Relaxed structures: Fm-3m Ca(100) on Fm-3m MgO(100)

5 cells of Ca(100) on 9 of MgO(100), with [031] along [011]; the film is strained by +1.1% and +1.1% in the plane and −1.6% along its normal. The learned potential PET-MAD placed the film on the substrate, for up to three pairs of terminations. DFT then relaxed up to 6 Å on each side of the interface, with the rest of the substrate held and the rest of the film rigid, and the same atoms of each slab alone.

The interface (Ca25Mg81O81), relaxed in r2SCAN+rVV10:
187
Lattice="8.8772 0 0 0 8.8772 0 0 0 44.8" pbc="T T F"
Mg 2.956 0 7.049
Mg 5.915 0 7.049
Mg 8.875 0 7.049
O 1.477 1.479 7.033
O 4.436 1.479 7.033
O 7.396 1.479 7.033
Mg 2.956 2.959 7.049
Mg 5.915 2.959 7.049
Mg 8.875 2.959 7.049
O 1.477 4.438 7.033
O 4.436 4.438 7.033
O 7.396 4.438 7.033
Mg 2.956 5.918 7.049
Mg 5.915 5.918 7.049
Mg 8.875 5.918 7.049
O 1.477 7.397 7.033
O 4.436 7.397 7.033
O 7.396 7.397 7.033
Mg 1.477 1.479 9.137
Mg 4.436 1.479 9.137
Mg 7.395 1.479 9.137
Mg 1.477 4.439 9.137
Mg 4.436 4.439 9.137
Mg 7.395 4.439 9.137
Mg 1.477 7.397 9.137
Mg 4.436 7.397 9.137
Mg 7.395 7.397 9.137
O 2.956 -0.001 9.156
O 5.915 -0.001 9.156
O 8.874 -0.001 9.156
O 2.956 2.958 9.156
O 5.915 2.958 9.156
O 8.874 2.958 9.156
O 2.956 5.918 9.156
O 5.915 5.918 9.156
O 8.874 5.918 9.156
Mg 2.957 0 11.232
Mg 5.916 0 11.232
Mg 8.875 0 11.232
O 1.478 1.479 11.249
O 4.437 1.479 11.249
O 7.396 1.479 11.249
Mg 2.957 2.959 11.232
Mg 5.916 2.959 11.232
Mg 8.875 2.959 11.232
O 1.478 4.438 11.249
O 4.437 4.438 11.249
O 7.396 4.438 11.249
Mg 2.957 5.918 11.232
Mg 5.916 5.918 11.232
Mg 8.875 5.918 11.232
O 1.478 7.397 11.249
O 4.437 7.397 11.249
O 7.396 7.397 11.249
O 0 0 13.332
O 2.959 0 13.332
O 5.918 0 13.332
Mg 1.48 1.48 13.332
Mg 4.439 1.48 13.332
Mg 7.398 1.48 13.332
O 0 2.959 13.332
O 2.959 2.959 13.332
O 5.918 2.959 13.332
Mg 1.48 4.439 13.332
Mg 4.439 4.439 13.332
Mg 7.398 4.439 13.332
O 0 5.918 13.332
O 2.959 5.918 13.332
O 5.918 5.918 13.332
Mg 1.48 7.398 13.332
Mg 4.439 7.398 13.332
Mg 7.398 7.398 13.332
Mg 0 0 15.424
Mg 2.959 0 15.424
Mg 5.918 0 15.424
O 1.48 1.48 15.424
O 4.439 1.48 15.424
O 7.398 1.48 15.424
Mg 0 2.959 15.424
Mg 2.959 2.959 15.424
Mg 5.918 2.959 15.424
O 1.48 4.439 15.424
O 4.439 4.439 15.424
O 7.398 4.439 15.424
Mg 0 5.918 15.424
Mg 2.959 5.918 15.424
Mg 5.918 5.918 15.424
O 1.48 7.398 15.424
O 4.439 7.398 15.424
O 7.398 7.398 15.424
O 0 0 17.517
O 2.959 0 17.517
O 5.918 0 17.517
Mg 1.48 1.48 17.517
Mg 4.439 1.48 17.517
Mg 7.398 1.48 17.517
O 0 2.959 17.517
O 2.959 2.959 17.517
O 5.918 2.959 17.517
Mg 1.48 4.439 17.517
Mg 4.439 4.439 17.517
Mg 7.398 4.439 17.517
O 0 5.918 17.517
O 2.959 5.918 17.517
O 5.918 5.918 17.517
Mg 1.48 7.398 17.517
Mg 4.439 7.398 17.517
Mg 7.398 7.398 17.517
Mg 0.002 0.002 19.616
Mg 2.961 0.001 19.619
Mg 5.915 0.001 19.617
O 1.479 1.476 19.622
O 4.441 1.479 19.621
O 7.397 1.477 19.619
Mg 0.002 2.957 19.619
Mg 2.958 2.959 19.624
Mg 5.918 2.961 19.617
O 1.476 4.439 19.621
O 4.439 4.441 19.62
O 7.4 4.441 19.619
Mg 0.002 5.917 19.617
Mg 2.957 5.917 19.617
Mg 5.917 5.916 19.617
O 1.477 7.399 19.619
O 4.441 7.396 19.619
O 7.397 7.398 19.616
O 2.966 0.006 21.712
Mg 1.491 1.48 21.734
Mg 4.436 1.49 21.731
Mg 7.395 1.474 21.718
O 0.007 2.951 21.712
O 2.957 2.957 21.734
O 5.914 2.966 21.704
Mg 1.478 4.428 21.731
Mg 4.43 4.438 21.728
Mg 7.404 4.446 21.722
O 2.952 5.912 21.704
O 5.934 5.931 21.737
O 8.864 5.935 21.735
Mg 1.474 7.402 21.718
Mg 4.446 7.392 21.722
Mg 7.395 7.398 21.695
O 5.928 8.863 21.735
O 8.863 8.866 21.735
Mg 0.013 0.022 23.841
Mg 5.891 0.021 23.846
O 7.386 1.481 23.791
Mg 8.862 2.935 23.793
Mg 5.937 2.983 23.769
O 7.412 4.439 23.804
O 4.427 4.452 23.842
Mg 2.935 5.928 23.77
O 1.48 7.407 23.791
O 4.436 7.382 23.805
Mg 2.984 8.855 23.788
O 1.497 1.457 23.883
O 4.455 1.498 23.86
Mg 2.961 2.966 23.915
O 1.461 4.428 23.855
Mg 0.024 5.911 23.85
Mg 5.903 5.89 23.859
O 7.393 7.408 24.152
Ca 7.357 7.487 26.628
Ca 1.916 0.557 27.041
Ca 5.473 2.14 27.081
Ca 0.295 4.053 27.093
Ca 3.838 5.737 27.116
Ca 8.174 1.305 29.604
Ca 6.476 4.902 29.612
Ca 1.089 6.71 29.605
Ca 4.683 8.408 29.61
Ca 2.886 3.108 29.664
Ca 1.998 0.448 32.281
Ca 5.549 2.223 32.281
Ca 0.223 3.999 32.281
Ca 3.774 5.774 32.281
Ca 7.325 7.55 32.281
Ca 8.213 1.33 34.992
Ca 2.886 3.106 34.992
Ca 6.437 4.881 34.992
Ca 1.111 6.657 34.992
Ca 4.662 8.432 34.992
Ca 2.002 0.436 37.628
Ca 5.553 2.212 37.628
Ca 0.226 3.987 37.628
Ca 3.777 5.763 37.628
Ca 7.328 7.538 37.628

The strained slab of Fm-3m Ca(100) alone (Ca25), relaxed in r2SCAN+rVV10:
25
Lattice="8.8772 0 0 0 8.8772 0 0 0 24" pbc="T T F"
Ca 1.992 0.442 6.654
Ca 5.543 2.217 6.654
Ca 0.216 3.993 6.654
Ca 3.767 5.768 6.654
Ca 7.318 7.544 6.654
Ca 8.203 1.336 9.29
Ca 2.876 3.111 9.29
Ca 6.427 4.887 9.29
Ca 1.101 6.662 9.29
Ca 4.652 8.438 9.29
Ca 1.988 0.454 11.999
Ca 5.539 2.229 11.999
Ca 0.213 4.005 11.999
Ca 3.764 5.78 11.999
Ca 7.314 7.556 11.999
Ca 8.202 1.337 14.71
Ca 2.876 3.112 14.71
Ca 6.427 4.887 14.71
Ca 1.101 6.663 14.71
Ca 4.652 8.438 14.71
Ca 1.992 0.442 17.346
Ca 5.542 2.218 17.346
Ca 0.216 3.993 17.346
Ca 3.767 5.769 17.346
Ca 7.318 7.544 17.346
